Relaxed structures from a DFT study of these cases:
- Au (Fm-3m)
- pseudomorphic Au on bare TiN(111), ending in Ti

They can include metastable forms and reference structures, such as a clean host or a free molecule. Learned potentials proposed many of the starting structures, and made any amorphous part.

Whole layers (AuN3OTi4), relaxed in r2SCAN+rVV10 with the first 4 atoms held:
9
Lattice="2.5869 -1.4935 0 0 2.9871 0 0 0 30.2" pbc="T T F"
O 0 0 2
Ti 1.725 0 2.95
N 0.862 1.494 4.169
Ti 0 0 5.389
N 1.725 0 6.62
Ti 0.862 1.494 7.852
N 0 0 9.079
Ti 1.724 0 10.201
Au 0.862 1.494 12.352

Whole layers (AuN3OTi4), relaxed in r2SCAN+rVV10 with the first 4 atoms held:
9
Lattice="2.5869 -1.4935 0 0 2.9871 0 0 0 30.2" pbc="T T F"
O 0 0 2
Ti 1.725 0 2.95
N 0.862 1.494 4.169
Ti 0 0 5.389
N 1.725 0 6.62
Ti 0.862 1.494 7.849
N 0 0 9.087
Ti 1.725 0 10.19
Au 1.725 0 12.727

Whole layers (AuN3OTi4), relaxed in r2SCAN+rVV10 with the first 4 atoms held:
9
Lattice="2.5869 -1.4935 0 0 2.9871 0 0 0 30.2" pbc="T T F"
O 0 0 2
Ti 1.725 0 2.95
N 0.862 1.494 4.169
Ti 0 0 5.389
N 1.724 0 6.625
Ti 0.862 1.494 7.864
N 2.587 -1.493 9.071
Ti 1.724 0 10.212
Au 0.001 2.986 12.361

Whole layers (AuN3OTi4), relaxed in PBEsol with the first 4 atoms held:
9
Lattice="2.5869 -1.4935 0 0 2.9871 0 0 0 30.2" pbc="T T F"
O 0 0 2
Ti 1.725 0 2.95
N 0.862 1.494 4.169
Ti 0 0 5.389
N 1.725 0 6.606
Ti 0.862 1.494 7.829
N 0 0 9.052
Ti 1.725 0 10.15
Au 0.862 1.493 12.296

Whole layers (AuN3OTi4), relaxed in rev-vdW-DF2 with the first 4 atoms held:
9
Lattice="2.5869 -1.4935 0 0 2.9871 0 0 0 30.2" pbc="T T F"
O 0 0 2
Ti 1.725 0 2.95
N 0.862 1.494 4.169
Ti 0 0 5.389
N 1.725 0 6.625
Ti 0.862 1.494 7.86
N 0 0 9.093
Ti 1.725 0 10.211
Au 0.862 1.493 12.383

Whole layers (AuN3OTi4), relaxed in RPBE with the first 4 atoms held:
9
Lattice="2.5869 -1.4935 0 0 2.9871 0 0 0 30.2" pbc="T T F"
O 0 0 2
Ti 1.725 0 2.95
N 0.862 1.494 4.169
Ti 0 0 5.389
N 1.725 0 6.655
Ti 0.862 1.494 7.909
N 0 0 9.158
Ti 1.725 0 10.299
Au 0.862 1.493 12.537

Whole layers (Au2N3OTi4), relaxed in r2SCAN+rVV10 with the first 4 atoms held:
10
Lattice="2.5869 -1.4935 0 0 2.9871 0 0 0 30.2" pbc="T T F"
O 0 0 2
Ti 1.725 0 2.95
N 0.862 1.494 4.169
Ti 0 0 5.389
N 1.725 0 6.629
Ti 0.862 1.494 7.868
N 0 0 9.068
Ti 1.725 0 10.222
Au 0 0 12.374
Au 1.725 0 14.739

Whole layers (Au2N3OTi4), relaxed in r2SCAN+rVV10 with the first 4 atoms held:
10
Lattice="2.5869 -1.4935 0 0 2.9871 0 0 0 30.2" pbc="T T F"
O 0 0 2
Ti 1.725 0 2.95
N 0.862 1.494 4.169
Ti 0 0 5.389
N 1.725 0 6.629
Ti 0.863 1.493 7.869
N 0 2.987 9.068
Ti 1.725 -0.001 10.222
Au 0 2.986 12.374
Au 0.863 1.492 14.724

Whole layers (Au2N3OTi4), relaxed in r2SCAN+rVV10 with the first 4 atoms held:
10
Lattice="2.5869 -1.4935 0 0 2.9871 0 0 0 30.2" pbc="T T F"
O 0 0 2
Ti 1.725 0 2.95
N 0.862 1.494 4.169
Ti 0 0 5.389
N 1.724 0 6.621
Ti 0.862 1.493 7.856
N 0 0 9.081
Ti 1.724 0 10.199
Au 0.862 1.493 12.349
Au 1.723 -0.002 14.703

Whole layers (Au2N3OTi4), relaxed in r2SCAN+rVV10 with the first 4 atoms held:
10
Lattice="2.5869 -1.4935 0 0 2.9871 0 0 0 30.2" pbc="T T F"
O 0 0 2
Ti 1.725 0 2.95
N 0.862 1.494 4.169
Ti 0 0 5.389
N 1.724 0 6.621
Ti 0.862 1.494 7.857
N 2.586 -1.493 9.08
Ti 1.724 0.001 10.2
Au 0.861 1.496 12.349
Au 0.003 2.982 14.688

Whole layers (Au2N3OTi4), relaxed in PBEsol with the first 4 atoms held:
10
Lattice="2.5869 -1.4935 0 0 2.9871 0 0 0 30.2" pbc="T T F"
O 0 0 2
Ti 1.725 0 2.95
N 0.862 1.494 4.169
Ti 0 0 5.389
N 1.725 0 6.607
Ti 0.862 1.494 7.834
N 0 0 9.052
Ti 1.725 0 10.151
Au 0.862 1.493 12.3
Au 0 0 14.61

Whole layers (Au2N3OTi4), relaxed in rev-vdW-DF2 with the first 4 atoms held:
10
Lattice="2.5869 -1.4935 0 0 2.9871 0 0 0 30.2" pbc="T T F"
O 0 0 2
Ti 1.725 0 2.95
N 0.862 1.494 4.169
Ti 0 0 5.389
N 1.725 0 6.626
Ti 0.862 1.494 7.864
N 0 0 9.092
Ti 1.725 0 10.21
Au 0.862 1.493 12.378
Au 0 0 14.758

Whole layers (Au2N3OTi4), relaxed in RPBE with the first 4 atoms held:
10
Lattice="2.5869 -1.4935 0 0 2.9871 0 0 0 30.2" pbc="T T F"
O 0 0 2
Ti 1.725 0 2.95
N 0.862 1.494 4.169
Ti 0 0 5.389
N 1.725 0 6.657
Ti 0.862 1.494 7.913
N 0 0 9.16
Ti 1.725 0 10.3
Au 0.862 1.494 12.528
Au 0 0 15.001

Whole layers (Au3N3OTi4), relaxed in r2SCAN+rVV10 with the first 4 atoms held:
11
Lattice="2.5869 -1.4935 0 0 2.9871 0 0 0 30.2" pbc="T T F"
O 0 0 2
Ti 1.725 0 2.95
N 0.862 1.494 4.169
Ti 0 0 5.389
N 1.725 0 6.618
Ti 0.862 1.493 7.853
N 0 0 9.078
Ti 1.725 0 10.197
Au 0.863 1.493 12.354
Au 0.002 0 14.69
Au 0.864 1.493 17.024

Whole layers (Au3N3OTi4), relaxed in r2SCAN+rVV10 with the first 4 atoms held:
11
Lattice="2.5869 -1.4935 0 0 2.9871 0 0 0 30.2" pbc="T T F"
O 0 0 2
Ti 1.725 0 2.95
N 0.862 1.494 4.169
Ti 0 0 5.389
N 1.725 0 6.618
Ti 0.862 1.494 7.852
N 0 0 9.079
Ti 1.725 0 10.195
Au 0.862 1.493 12.356
Au 1.724 -0.001 14.703
Au 0.862 1.493 17.035

Whole layers (Au3N3OTi4), relaxed in r2SCAN+rVV10 with the first 4 atoms held:
11
Lattice="2.5869 -1.4935 0 0 2.9871 0 0 0 30.2" pbc="T T F"
O 0 0 2
Ti 1.725 0 2.95
N 0.862 1.494 4.169
Ti 0 0 5.389
N 1.725 0 6.617
Ti 0.863 1.493 7.851
N 0.001 2.986 9.079
Ti 1.725 -0.001 10.195
Au 0.864 1.491 12.357
Au 1.727 -0.005 14.692
Au 0.004 2.981 17.003

Whole layers (Au3N3OTi4), relaxed in r2SCAN+rVV10 with the first 4 atoms held:
11
Lattice="2.5869 -1.4935 0 0 2.9871 0 0 0 30.2" pbc="T T F"
O 0 0 2
Ti 1.725 0 2.95
N 0.862 1.494 4.169
Ti 0 0 5.389
N 1.725 0 6.629
Ti 0.862 1.493 7.872
N 0 0 9.068
Ti 1.725 0 10.219
Au 0 0 12.382
Au 0.863 1.493 14.723
Au 0.001 -0.001 17.054

Whole layers (Au3N3OTi4), relaxed in r2SCAN+rVV10 with the first 4 atoms held:
11
Lattice="2.5869 -1.4935 0 0 2.9871 0 0 0 30.2" pbc="T T F"
O 0 0 2
Ti 1.725 0 2.95
N 0.862 1.494 4.169
Ti 0 0 5.389
N 1.725 0 6.63
Ti 0.862 1.493 7.872
N 0 0 9.069
Ti 1.725 0 10.22
Au 0 0 12.386
Au 0.863 1.493 14.716
Au 1.725 -0.001 17.028

Whole layers (Au3N3OTi4), relaxed in r2SCAN+rVV10 with the first 4 atoms held:
11
Lattice="2.5869 -1.4935 0 0 2.9871 0 0 0 30.2" pbc="T T F"
O 0 0 2
Ti 1.725 0 2.95
N 0.862 1.494 4.169
Ti 0 0 5.389
N 1.725 0 6.629
Ti 0.862 1.494 7.871
N 0 0 9.069
Ti 1.725 0 10.219
Au 0 0 12.382
Au 1.725 0 14.738
Au 0 0 17.069

Whole layers (Au3N3OTi4), relaxed in r2SCAN+rVV10 with the first 4 atoms held:
11
Lattice="2.5869 -1.4935 0 0 2.9871 0 0 0 30.2" pbc="T T F"
O 0 0 2
Ti 1.725 0 2.95
N 0.862 1.494 4.169
Ti 0 0 5.389
N 1.724 0 6.629
Ti 0.862 1.494 7.871
N 0 0 9.069
Ti 1.724 0.001 10.218
Au 2.586 -1.492 12.385
Au 1.723 0.003 14.728
Au 0.86 1.497 17.039

Whole layers (Au3N3OTi4), relaxed in PBEsol with the first 4 atoms held:
11
Lattice="2.5869 -1.4935 0 0 2.9871 0 0 0 30.2" pbc="T T F"
O 0 0 2
Ti 1.725 0 2.95
N 0.862 1.494 4.169
Ti 0 0 5.389
N 1.724 0 6.605
Ti 0.862 1.494 7.829
N 0 0 9.049
Ti 1.724 0 10.148
Au 0.862 1.493 12.309
Au 2.586 1.493 14.61
Au 1.724 0 16.884

Whole layers (Au3N3OTi4), relaxed in rev-vdW-DF2 with the first 4 atoms held:
11
Lattice="2.5869 -1.4935 0 0 2.9871 0 0 0 30.2" pbc="T T F"
O 0 0 2
Ti 1.725 0 2.95
N 0.862 1.494 4.169
Ti 0 0 5.389
N 1.725 0 6.624
Ti 0.862 1.494 7.86
N 0 0 9.09
Ti 1.725 0 10.207
Au 0.862 1.493 12.387
Au 0 0 14.754
Au 1.725 0 17.115

Whole layers (Au3N3OTi4), relaxed in RPBE with the first 4 atoms held:
11
Lattice="2.5869 -1.4935 0 0 2.9871 0 0 0 30.2" pbc="T T F"
O 0 0 2
Ti 1.725 0 2.95
N 0.862 1.494 4.169
Ti 0 0 5.389
N 1.725 0 6.655
Ti 0.862 1.494 7.911
N 0 0 9.158
Ti 1.725 0 10.296
Au 0.862 1.493 12.535
Au 0 0 14.992
Au 1.725 0 17.474

Whole layers (Au3N3OTi4), relaxed in r2SCAN+rVV10 with the first 4 atoms held:
11
Lattice="2.5869 -1.4935 0 0 2.9871 0 0 0 30.2" pbc="T T F"
O 0 0 2
Ti 1.725 0 2.95
N 0.862 1.494 4.169
Ti 0 0 5.389
N 1.725 0 6.618
Ti 0.863 1.493 7.852
N 0 0 9.077
Ti 1.725 0 10.195
Au 0.863 1.493 12.354
Au 0.001 -0.001 14.676
Au 1.726 0 16.99
